Relaxed surfaces of PMgAg (F-43m)

Miller indices refer to the conventional cell with roughly a = 6.0 Å. A slab's termination, or an adsorbate's site, needn't be the most stable one. Unless it was free, the lattice is the bulk crystal's, which may come from another functional.

A (111) slab (4 Ag, 4 Mg and 4 P atoms), relaxed in r2SCAN with the first 6 atoms held:
12
Lattice="4.3161 0 0 -2.158 3.7378 0 0 0 26.7342" pbc="T T F"
Mg 0 0 10.724
P 0 2.492 11.605
Ag 2.158 1.246 12.486
Mg 0 2.492 14.248
P 2.158 1.246 15.129
Ag 0 0 16.01
Mg 2.158 1.246 7.497
P 0 0 7.91
Ag 0 2.492 9.074
Mg 2.158 1.246 17.785
P 0 0 18.66
Ag 0 2.492 19.137

A (110) slab (7 Ag, 7 Mg and 7 P atoms), relaxed in r2SCAN:
21
Lattice="4.3161 0 0 0 6.1038 0 0 0 27.3482" pbc="T T F"
P 0 0.031 7.131
Mg 2.158 1.378 7.378
Ag 2.158 4.704 7.381
P 2.158 3.066 9.332
Mg 0 4.625 9.317
Ag 0 1.478 9.367
Mg 2.158 1.514 11.514
Ag 2.158 4.566 11.514
P 0 6.101 11.531
Ag 0 1.528 13.674
P 2.158 3.056 13.674
Mg 0 4.583 13.674
Mg 2.158 1.514 15.835
Ag 2.158 4.566 15.835
P 0 6.101 15.817
Ag 0 1.478 17.981
P 2.158 3.066 18.016
Mg 0 4.625 18.031
Mg 2.158 1.378 19.97
Ag 2.158 4.704 19.967
P 0 0.031 20.217

A (331) slab (10 Ag, 10 Mg and 10 P atoms), relaxed in r2SCAN with the first 12 atoms held:
30
Lattice="4.3161 0 0 2.158 9.4066 0 0 0 27.703" pbc="T T F"
Mg 2.158 2.475 11.401
P 4.316 0.99 11.751
Ag 4.316 8.912 12.101
Mg 4.316 5.941 12.801
P 2.158 4.456 13.151
Ag 4.316 2.971 13.501
Mg 0 0 14.202
P 4.316 7.921 14.552
Ag 2.158 6.436 14.902
Mg 2.158 3.466 15.602
P 4.316 1.98 15.952
Ag 2.158 0.495 16.302
P 4.316 0.019 7.434
Mg 2.158 1.386 7.442
Ag 4.316 8.077 8.007
P 2.158 3.509 8.863
Mg 4.316 4.814 8.878
Ag 4.316 1.867 9.333
Mg 2.158 8.462 9.924
P 4.316 6.94 10.273
Ag 2.158 5.514 10.81
Mg 4.316 6.937 17.026
P 2.158 5.468 17.347
Ag 4.316 3.921 17.734
Mg 4.316 1.073 18.456
Ag 2.158 7.634 18.771
P 4.316 8.92 18.77
Mg 2.158 4.266 19.659
P 4.316 3.047 20.221
Ag 2.158 1.561 20.258

A (211) slab (20 Ag, 20 Mg and 20 P atoms), relaxed in r2SCAN with the first 18 atoms held:
60
Lattice="8.6321 0 0 0 10.5721 0 0 0 26.8594" pbc="T T F"
Mg 0 4.405 12.184
Mg 4.316 4.405 12.184
P 0 7.048 12.184
P 4.316 7.048 12.184
Ag 0 9.691 12.184
Ag 4.316 9.691 12.184
Mg 2.158 0.881 13.43
Mg 6.474 0.881 13.43
P 2.158 3.524 13.43
P 6.474 3.524 13.43
Ag 2.158 6.167 13.43
Ag 6.474 6.167 13.43
P 0 0 14.676
P 4.316 0 14.676
Ag 0 2.643 14.676
Ag 4.316 2.643 14.676
Mg 0 7.929 14.676
Mg 4.316 7.929 14.676
P 0 10.556 7.116
Mg 0 8.092 7.211
Ag 0 2.34 7.519
P 2.017 7.059 8.259
P 6.615 7.059 8.259
Ag 4.316 7.714 8.338
Ag 2.013 9.692 8.487
Ag 6.619 9.692 8.487
Mg 2.325 4.678 8.882
Mg 6.308 4.678 8.882
P 0 3.634 9.575
Mg 0 0.744 9.67
P 4.316 3.429 9.727
Ag 0 6.299 9.762
Mg 4.316 0.926 9.854
Mg 2.242 7.841 10.823
Mg 6.39 7.841 10.823
P 2.18 10.539 10.92
P 6.452 10.539 10.92
Ag 2.021 2.593 10.993
Ag 6.612 2.593 10.993
Mg 2.185 4.375 15.919
Mg 6.447 4.375 15.919
P 2.202 7.03 15.934
P 6.43 7.03 15.934
Ag 2.165 9.775 15.978
Ag 6.467 9.775 15.978
Ag 4.316 6.002 16.957
Ag 0 6.202 17.019
P 0 3.453 17.208
P 4.316 3.488 17.214
Mg 0 0.693 17.252
Mg 4.316 0.637 17.357
Ag 2.189 2.41 18.034
Ag 6.443 2.41 18.034
Mg 1.885 8.001 18.317
Mg 6.747 8.001 18.317
P 2.164 10.5 18.52
P 6.469 10.5 18.52
Mg 0 4.693 19.335
Ag 0 9.698 19.607
P 0 7.052 19.705
